Relaxed structures from a DFT study of F on O's site in amorphous InGaZnO4 of low density (4.75 g/cm³)

They can include metastable forms and reference structures, such as a clean host or a free molecule. Learned potentials proposed many of the starting structures, and made any amorphous part.

A periodic cell (FGa24In24O95Zn24, charge +1), relaxed in r2SCAN:
168
Lattice="13.9184 0 0 0 13.9184 0 0 0 13.9184" pbc="T T T"
O 4.194 0.547 0.033
O 6.427 2.194 0.118
In 13.254 4.251 0.173
F 1.707 6.59 0.199
Ga 10.332 10.723 0.421
O 12.218 11.526 0.442
O 9.737 12.521 0.508
O 13.306 8.739 0.576
O 5.88 11.823 0.579
O 0.565 0.269 0.658
In 0.355 10.584 0.792
In 6.078 0.132 0.972
O 11.429 0.695 0.991
O 9.067 2.816 0.971
O 6.647 5.173 1.15
O 10.45 7.008 1.284
In 7.067 10.361 1.321
Ga 13.155 1.087 1.616
O 12.782 2.895 1.649
Zn 7.323 3.396 1.562
O 13.342 5.728 1.577
O 4.605 7.796 1.658
In 0.493 7.43 1.79
O 7.452 8.433 1.843
O 2.399 12.329 1.918
Zn 9.739 13.805 1.97
In 10.744 2.754 2.097
O 1.876 9.062 2.14
O 10.355 10.027 2.162
O 7.769 0.294 2.329
Zn 11.7 5.955 2.448
Zn 11.989 11.398 2.411
In 6.352 6.733 2.47
In 9.345 8.017 2.718
Ga 3.566 8.73 2.825
O 13.836 11.061 2.77
O 5.277 13.252 2.928
O 7.83 11.413 2.993
Ga 3.844 12.144 3.025
O 10.689 12.497 3.218
O 13.38 0.479 3.312
O 10.795 4.44 3.261
O 4.524 10.378 3.303
O 10.27 1.279 3.535
O 7.343 3.22 3.475
Ga 6.999 12.95 3.533
O 8.251 6.269 3.6
In 0.817 12.846 3.562
O 13.796 7.913 3.744
Ga 9.52 11.022 3.725
Zn 0.771 9.591 3.782
O 5.47 5.691 4.041
O 10.915 6.984 4.022
In 8.346 1.623 4.231
Ga 9.792 5.508 4.332
O 9.106 9.269 4.346
O 3.511 8.036 4.527
O 2.725 12.621 4.498
In 11.722 13.772 4.572
Zn 12.203 8.136 4.737
In 7.07 4.642 4.945
Ga 5.285 9.941 4.992
O 7.473 13.823 5.039
O 13.35 12.533 5.144
O 6.314 8.403 5.208
O 1.326 10.22 5.512
O 9.92 11.498 5.481
O 6.82 10.878 5.607
In 5.01 6.773 5.734
Ga 7.9 9.266 5.707
O 9.086 4.775 5.83
Ga 2.66 11.534 5.946
O 12.13 9.512 5.978
O 7.625 2.41 6.157
O 4.012 10.32 6.226
Zn 13.426 10.982 6.228
O 10.713 0.383 6.272
In 2.557 8.643 6.331
Ga 10.586 10.202 6.624
O 6.352 5.488 6.734
In 6.795 0.641 6.919
Zn 9.646 12.819 6.889
O 5.287 12.98 7.012
O 9.069 9.216 7.122
Ga 6.652 11.743 7.237
O 3.799 7.303 7.275
In 8.845 3.524 7.434
O 2.31 12.12 7.625
O 7.954 12.978 7.704
Zn 11.261 1.065 7.908
O 13.636 11.158 8.099
O 10.586 11.39 8.118
Zn 3.829 13.112 8.153
O 1.959 9.068 8.282
O 10.232 2.512 8.466
O 6.919 10.46 8.522
Zn 6.426 5.451 8.625
Ga 1.396 10.772 8.643
O 6.07 1.272 8.725
Zn 8.881 10.331 8.768
Zn 3.643 8.263 9.014
Zn 12.302 12.17 9.024
O 12.319 0.237 9.196
O 7.748 3.835 9.173
O 5.096 4.183 9.386
Ga 6.267 2.824 9.657
O 3.654 0.004 9.839
O 4.293 9.879 9.956
O 7.202 6.543 10.101
Ga 5.976 10.518 10.089
Zn 5.696 0.048 10.181
O 0.638 2.124 10.235
O 4.457 6.975 10.209
Zn 9.926 2.904 10.319
Zn 2.423 1.37 10.421
O 1.754 11.099 10.415
Ga 12.819 1.454 10.474
O 9.981 4.966 10.461
O 9.531 9.886 10.487
O 11.903 3.012 10.825
O 12.516 11.289 10.777
O 6.163 12.216 10.782
In 3.998 5.003 10.881
O 2.03 5.618 10.909
Zn 2.704 12.659 10.982
Ga 8.431 5.645 11.103
Ga 5.941 7.552 11.059
O 6.007 1.822 11.283
O 3.111 2.94 11.34
O 6.696 9.229 11.271
Ga 10.851 10.881 11.256
In 1.104 3.808 11.393
In 11.797 5.057 11.393
Zn 3.22 10.079 11.592
Zn 0.229 10.73 11.566
O 13.896 8.727 11.752
O 10.187 12.494 11.824
O 9.061 2.067 11.869
O 1.963 0.241 12.105
O 12.852 0.511 12.105
In 1.323 7.176 12.066
In 8.628 8.971 12.099
O 13.695 5.282 12.232
O 11.587 7.03 12.323
O 7.719 4.504 12.38
O 3.739 11.818 12.436
Ga 7.435 1.601 12.517
O 8.842 6.961 12.484
O 2.934 8.445 12.526
Zn 5.623 12.175 12.633
O 4.752 4.428 12.78
O 5.779 7.008 12.833
O 10.918 9.681 12.821
Ga 0.508 1.031 12.908
In 4.502 2.34 12.874
Ga 12.439 8.534 12.864
Zn 8.557 12.473 12.87
O 7.15 13.726 12.973
O 1.148 11.476 13.142
O 0.629 2.848 13.196
Zn 9.372 3.508 13.156
Ga 6.302 5.277 13.306
In 11.525 13.291 13.279
O 10.971 4.647 13.403
Ga 10.306 6.442 13.525
O 8.473 10.405 13.609
Zn 4.188 7.744 13.73
In 2.576 13 13.858

A periodic cell (FGa24In24O95Zn24, charge +1), relaxed in HSE06:
168
Lattice="13.9184 0 0 0 13.9184 0 0 0 13.9184" pbc="T T T"
O 4.202 0.547 0.01
O 6.432 2.187 0.1
In 13.255 4.261 0.18
F 1.688 6.588 0.189
Ga 10.347 10.722 0.427
O 12.214 11.539 0.464
O 9.743 12.513 0.527
O 13.322 8.743 0.572
O 5.93 11.811 0.56
O 0.555 0.292 0.675
In 0.317 10.602 0.778
In 6.08 0.126 0.944
O 11.43 0.687 1.019
O 9.078 2.862 1.003
O 6.617 5.174 1.144
O 10.44 6.997 1.3
In 7.108 10.364 1.319
Ga 13.149 1.107 1.633
O 12.749 2.906 1.64
Zn 7.31 3.402 1.569
O 13.34 5.734 1.578
O 4.613 7.809 1.664
In 0.49 7.431 1.791
O 7.454 8.436 1.849
O 2.399 12.353 1.909
Zn 9.742 13.798 1.991
In 10.733 2.765 2.139
O 1.882 9.034 2.15
O 10.353 10.034 2.173
O 7.754 0.296 2.307
Zn 11.982 11.392 2.438
Zn 11.7 5.952 2.467
In 6.348 6.736 2.451
In 9.339 8.007 2.726
Ga 3.566 8.719 2.838
O 13.847 11.07 2.754
O 5.264 13.241 2.887
O 7.826 11.423 2.992
Ga 3.831 12.143 3.022
O 13.389 0.5 3.328
O 10.813 4.439 3.306
O 4.5 10.378 3.326
O 10.689 12.497 3.254
O 7.312 3.223 3.491
Ga 6.979 12.959 3.504
O 10.243 1.287 3.556
O 8.254 6.255 3.591
In 0.814 12.856 3.55
O 13.792 7.906 3.738
Ga 9.505 11.016 3.735
Zn 0.769 9.587 3.763
O 5.474 5.721 4.027
O 10.903 6.989 4.042
In 8.309 1.622 4.219
O 9.069 9.261 4.333
Ga 9.794 5.513 4.35
O 3.494 8.018 4.532
O 2.707 12.614 4.489
In 11.74 13.782 4.573
Zn 12.224 8.103 4.768
In 7.066 4.676 4.924
Ga 5.28 9.945 5.006
O 7.41 13.842 5.008
O 13.35 12.516 5.112
O 6.294 8.406 5.24
O 1.321 10.2 5.502
O 9.889 11.46 5.494
O 6.813 10.866 5.624
In 4.993 6.772 5.726
Ga 7.891 9.258 5.716
O 9.063 4.793 5.838
Ga 2.639 11.518 5.928
O 12.123 9.499 5.988
O 7.66 2.375 6.159
O 3.989 10.312 6.217
Zn 13.422 10.975 6.221
O 10.788 0.342 6.297
In 2.551 8.638 6.327
Ga 10.578 10.176 6.629
O 6.325 5.481 6.71
In 6.791 0.638 6.909
Zn 9.683 12.802 6.899
O 5.3 12.978 7.035
O 9.069 9.181 7.121
Ga 6.674 11.755 7.238
O 3.775 7.286 7.257
In 8.851 3.514 7.411
O 2.301 12.118 7.601
O 7.97 12.999 7.668
Zn 11.307 1.117 7.902
O 13.647 11.174 8.088
O 10.588 11.364 8.116
Zn 3.801 13.137 8.12
O 1.958 9.069 8.269
O 10.258 2.553 8.443
O 6.945 10.483 8.53
Zn 6.432 5.428 8.61
Ga 1.4 10.772 8.63
O 6.049 1.266 8.702
Zn 8.901 10.296 8.776
Zn 3.644 8.241 9
Zn 12.314 12.176 9.025
O 7.732 3.812 9.126
O 12.328 0.252 9.207
O 5.087 4.173 9.379
Ga 6.255 2.813 9.629
O 3.626 0.004 9.823
O 4.315 9.844 9.955
O 7.207 6.532 10.096
Ga 5.983 10.51 10.079
Zn 5.671 0.046 10.163
O 4.46 6.953 10.208
O 0.628 2.14 10.258
Zn 9.928 2.922 10.305
Zn 2.413 1.379 10.427
O 1.767 11.095 10.401
Ga 12.814 1.459 10.495
O 9.986 4.987 10.464
O 9.545 9.896 10.51
O 11.893 3.014 10.825
O 12.523 11.274 10.765
O 6.129 12.209 10.771
In 3.995 4.989 10.869
O 2.034 5.608 10.938
Ga 5.944 7.541 11.045
Zn 2.694 12.665 10.989
Ga 8.447 5.675 11.116
O 6.005 1.822 11.264
O 6.708 9.215 11.253
Ga 10.87 10.882 11.278
O 3.106 2.939 11.358
In 1.106 3.807 11.418
In 11.792 5.05 11.401
Zn 3.233 10.078 11.577
Zn 0.243 10.722 11.551
O -0.001 8.711 11.758
O 9.046 2.09 11.863
O 10.221 12.494 11.858
O 1.947 0.24 12.117
O 12.844 0.53 12.134
In 1.354 7.185 12.061
In 8.624 8.982 12.094
O 13.68 5.254 12.228
O 11.605 7.026 12.339
O 7.74 4.541 12.393
O 3.724 11.819 12.443
Ga 7.428 1.596 12.494
O 8.871 6.992 12.481
O 2.952 8.444 12.521
Zn 5.611 12.167 12.626
O 4.768 4.42 12.752
O 5.787 7.009 12.821
O 10.955 9.692 12.833
Ga 0.506 1.043 12.926
In 4.514 2.342 12.866
Ga 12.457 8.528 12.862
Zn 8.578 12.488 12.887
O 7.158 13.727 12.955
O 1.132 11.484 13.147
O 0.632 2.857 13.217
Zn 9.369 3.51 13.171
Ga 6.302 5.279 13.297
In 11.534 13.301 13.31
O 10.969 4.659 13.399
Ga 10.32 6.451 13.533
O 8.5 10.39 13.611
Zn 4.212 7.755 13.73
In 2.573 13.003 13.854

A periodic cell (FGa24In24O95Zn24, charge -1), relaxed in r2SCAN:
168
Lattice="13.9184 0 0 0 13.9184 0 0 0 13.9184" pbc="T T T"
O 13.574 8.318 0.044
O 4.149 0.52 0.107
F 2.216 6.299 0.14
O 12.029 11.503 0.084
O 6.414 2.184 0.217
Ga 10.251 10.779 0.243
In 13.19 4.257 0.266
O 9.603 12.586 0.413
O 0.563 0.275 0.597
In 1.005 9.797 0.647
O 5.862 11.822 0.616
O 11.423 0.706 0.9
O 9.078 2.881 1.031
In 6.069 0.097 1.068
O 6.65 5.217 1.181
O 10.531 6.98 1.295
In 7.125 10.383 1.286
Ga 13.129 0.994 1.615
Zn 7.317 3.425 1.608
O 13.544 5.73 1.636
O 12.803 2.824 1.722
O 4.654 7.761 1.664
O 7.515 8.464 1.866
O 10.356 9.962 1.942
O 2.465 12.289 1.939
Zn 9.745 13.778 1.927
Zn 12.248 11.344 1.976
In 10.76 2.749 2.156
O 1.932 8.796 2.269
O 7.753 0.271 2.424
Zn 11.888 6.045 2.443
In 1.56 6.111 2.49
In 6.406 6.796 2.483
O 0.041 10.722 2.514
In 9.443 8.05 2.688
Ga 3.662 8.724 2.833
O 8.018 11.441 2.879
O 10.928 12.391 2.918
Ga 3.897 12.142 3.075
O 5.366 13.206 3.051
O 13.399 0.242 3.239
O 10.921 4.493 3.248
O 4.593 10.379 3.206
O 10.259 1.191 3.476
O 7.382 3.273 3.535
Ga 9.742 11.008 3.523
In 0.844 12.562 3.466
O 8.385 6.313 3.625
Ga 7.08 12.807 3.672
Zn 0.723 9.366 3.751
O 5.543 5.823 4.101
O 11.138 7.007 4.087
In 8.34 1.594 4.21
Ga 9.932 5.542 4.343
O 9.239 9.332 4.3
O 2.748 12.549 4.52
In 11.726 13.51 4.527
O 3.765 8.352 4.657
In 7.154 4.774 4.948
O 0.401 7.809 4.882
Ga 5.187 9.806 4.931
O 13.374 12.293 5.022
Zn 12.408 7.957 5.113
O 7.708 13.733 5.121
O 6.418 8.443 5.319
O 6.767 11.013 5.312
O 10.193 11.64 5.265
O 1.469 10.236 5.459
Ga 7.937 9.485 5.576
O 9.158 4.775 5.829
In 5.039 6.86 5.838
Ga 2.775 11.462 5.998
O 10.709 0.396 6.153
O 7.654 2.315 6.19
In 2.04 8.295 6.199
O 12.109 9.484 6.15
Zn 13.534 10.851 6.226
O 4.388 10.643 6.35
Ga 10.624 10.402 6.635
Zn 9.453 12.895 6.596
O 6.361 5.516 6.788
In 6.914 0.535 7.017
Ga 6.141 11.593 7.01
O 5.21 13.214 6.953
O 8.982 9.625 7.063
O 3.519 7.198 7.162
In 8.795 3.515 7.438
O 7.842 12.607 7.615
O 2.373 12.11 7.662
Zn 11.201 1.024 7.824
O 10.621 11.677 8.014
O 13.673 11.221 8.075
Zn 3.76 13.297 8.12
O 1.912 9.096 8.17
O 6.528 10.46 8.42
O 10.103 2.4 8.486
Zn 8.57 10.887 8.597
Zn 6.351 5.438 8.699
Ga 1.403 10.787 8.664
O 6.267 1.212 8.85
Zn 3.478 8.211 8.941
Zn 12.33 12.286 8.922
O 12.398 0.364 9.088
O 7.694 3.853 9.17
O 5.048 4.152 9.499
Ga 6.257 2.814 9.728
O 3.625 0.104 9.849
O 4.437 6.92 10.047
Ga 5.767 10.484 10.074
O 7.143 6.557 10.151
O 4.124 9.701 10.161
Zn 5.668 0.04 10.262
O 0.624 2.274 10.262
Zn 9.844 2.922 10.325
O 9.312 10.187 10.266
Ga 12.813 1.558 10.407
O 1.679 11.166 10.443
Zn 2.377 1.451 10.473
O 9.897 4.977 10.489
O 12.434 11.464 10.722
O 11.835 3.075 10.757
O 6.012 12.167 10.812
In 3.952 5.049 10.997
Ga 5.823 7.582 11.021
Ga 10.728 11.046 11.049
Zn 2.69 12.704 10.964
Ga 8.391 5.715 11.169
O 2.016 5.774 11.174
O 6.626 9.226 11.211
O 5.945 1.839 11.358
O 3.062 2.986 11.436
In 11.743 5.075 11.398
O 13.797 8.799 11.377
In 1.1 3.926 11.501
Zn 0.1 10.824 11.604
Zn 3.006 10.092 11.722
O 10.043 12.63 11.692
O 8.989 2.126 11.921
In 8.627 9.058 11.879
O 12.796 0.591 12.027
O 1.893 0.256 12.087
O 11.484 7.076 12.16
O 13.608 5.327 12.33
O 7.677 4.58 12.446
In 1.008 7.242 12.421
O 8.796 7.071 12.502
O 10.784 9.696 12.54
O 3.63 11.856 12.473
Ga 7.38 1.616 12.588
Ga 12.378 8.636 12.554
Zn 5.512 12.182 12.69
O 5.496 6.957 12.761
Zn 8.442 12.494 12.775
Ga 0.437 1.076 12.871
O 4.729 4.377 12.868
In 4.453 2.31 12.964
O 2.549 8.711 13.01
O 7.036 13.74 12.971
In 11.412 13.356 13.147
O 0.55 2.878 13.224
Zn 9.326 3.574 13.208
Ga 6.228 5.315 13.348
O 1.044 11.351 13.265
O 10.935 4.712 13.407
Ga 10.316 6.543 13.498
O 8.406 10.432 13.474
Zn 3.912 7.557 13.801
In 2.411 12.979 13.885

A periodic cell (FGa24In24O95Zn24, charge -1), relaxed in HSE06:
168
Lattice="13.9184 0 0 0 13.9184 0 0 0 13.9184" pbc="T T T"
O 13.589 8.315 0.036
O 4.149 0.541 0.072
F 2.223 6.279 0.119
O 12.025 11.506 0.12
O 6.418 2.195 0.186
In 13.182 4.258 0.26
Ga 10.257 10.777 0.256
O 9.601 12.573 0.434
O 0.556 0.295 0.6
O 5.909 11.824 0.595
In 0.987 9.796 0.655
O 11.423 0.681 0.912
In 6.056 0.113 1.017
O 9.09 2.936 1.059
O 6.611 5.22 1.175
O 10.522 6.987 1.306
In 7.157 10.394 1.285
Ga 13.119 0.999 1.623
Zn 7.307 3.435 1.617
O 12.765 2.821 1.7
O 13.535 5.691 1.655
O 4.648 7.785 1.666
O 7.506 8.473 1.868
O 2.456 12.327 1.937
Zn 9.754 13.785 1.934
O 10.339 9.973 1.964
Zn 12.219 11.328 2.017
In 10.747 2.771 2.197
O 1.952 8.852 2.264
O 7.737 0.299 2.37
In 1.558 6.013 2.516
Zn 11.879 6.046 2.457
In 6.386 6.808 2.454
O 0.032 10.727 2.525
In 9.426 8.052 2.688
Ga 3.667 8.75 2.838
O 7.995 11.452 2.895
O 10.905 12.393 2.963
O 5.341 13.229 2.988
Ga 3.885 12.156 3.071
O 13.4 0.245 3.243
O 4.586 10.4 3.234
O 10.93 4.495 3.292
O 10.229 1.214 3.489
In 0.842 12.565 3.46
O 7.352 3.279 3.555
O 8.392 6.311 3.615
Ga 9.709 11.007 3.557
Ga 7.061 12.866 3.591
Zn 0.748 9.361 3.751
O 5.543 5.85 4.079
O 11.145 7.009 4.112
In 8.311 1.602 4.209
O 9.201 9.318 4.298
Ga 9.938 5.561 4.362
O 2.736 12.545 4.514
In 11.748 13.505 4.533
O 3.76 8.355 4.653
In 7.155 4.821 4.919
O 0.419 7.797 4.893
Ga 5.193 9.802 4.951
O 13.381 12.287 5.009
O 7.624 13.754 5.068
Zn 12.432 7.923 5.155
O 6.399 8.418 5.346
O 10.188 11.589 5.295
O 6.774 10.957 5.358
O 1.468 10.225 5.464
Ga 7.927 9.443 5.604
O 9.135 4.805 5.835
In 5.017 6.85 5.824
Ga 2.773 11.451 5.987
O 10.774 0.353 6.175
O 7.716 2.266 6.205
In 2.036 8.29 6.202
O 12.122 9.459 6.178
Zn 13.53 10.851 6.23
O 4.381 10.645 6.352
Ga 10.623 10.348 6.65
Zn 9.535 12.855 6.663
O 6.336 5.506 6.759
In 6.926 0.51 7
Ga 6.16 11.588 7.017
O 5.225 13.199 6.977
O 3.503 7.182 7.143
O 8.993 9.558 7.079
In 8.798 3.523 7.417
O 2.364 12.109 7.641
O 7.867 12.611 7.594
Zn 11.247 1.102 7.807
O 10.624 11.629 8.026
O 13.681 11.237 8.075
Zn 3.735 13.313 8.09
O 1.913 9.094 8.163
O 6.548 10.472 8.435
O 10.162 2.487 8.454
Zn 8.584 10.843 8.601
Zn 6.353 5.426 8.68
Ga 1.407 10.787 8.651
O 6.269 1.2 8.824
Zn 3.475 8.193 8.936
Zn 12.335 12.291 8.932
O 12.395 0.382 9.095
O 7.686 3.837 9.132
O 5.037 4.138 9.47
Ga 6.247 2.804 9.687
O 3.603 0.103 9.831
O 7.14 6.544 10.149
O 4.439 6.902 10.051
Ga 5.772 10.472 10.077
Zn 5.653 0.039 10.238
O 4.143 9.671 10.171
O 0.612 2.286 10.273
Zn 9.854 2.955 10.308
O 9.327 10.186 10.294
Ga 12.805 1.566 10.422
O 1.694 11.159 10.43
Zn 2.365 1.453 10.474
O 9.905 5.006 10.493
O 12.439 11.453 10.723
O 11.839 3.09 10.765
O 5.976 12.16 10.805
In 3.94 5.031 10.96
Ga 5.823 7.571 11.019
Zn 2.687 12.706 10.968
Ga 10.744 11.037 11.078
Ga 8.402 5.741 11.176
O 2.01 5.758 11.163
O 6.64 9.211 11.202
O 5.942 1.848 11.33
O 3.052 2.984 11.439
In 11.743 5.081 11.404
O 13.805 8.778 11.379
In 1.096 3.927 11.507
Zn 0.117 10.807 11.587
Zn 3.012 10.088 11.719
O 10.072 12.622 11.725
O 8.978 2.157 11.906
In 8.627 9.067 11.887
O 12.785 0.605 12.045
O 1.87 0.249 12.089
O 11.495 7.072 12.171
O 13.606 5.321 12.328
In 1.023 7.237 12.413
O 7.698 4.619 12.462
O 8.82 7.096 12.498
O 3.613 11.859 12.486
Ga 7.374 1.627 12.554
Ga 12.39 8.624 12.554
O 10.809 9.696 12.556
Zn 5.497 12.171 12.682
O 4.745 4.379 12.815
O 5.506 6.969 12.765
Zn 8.46 12.515 12.795
Ga 0.431 1.088 12.876
In 4.464 2.324 12.939
O 7.043 13.754 12.942
O 2.548 8.695 12.992
O 0.543 2.888 13.225
Zn 9.327 3.579 13.218
In 11.431 13.342 13.171
Ga 6.225 5.322 13.334
O 1.041 11.338 13.274
O 10.942 4.725 13.406
Ga 10.326 6.55 13.505
O 8.425 10.421 13.481
Zn 3.91 7.556 13.803
In 2.391 12.982 13.881
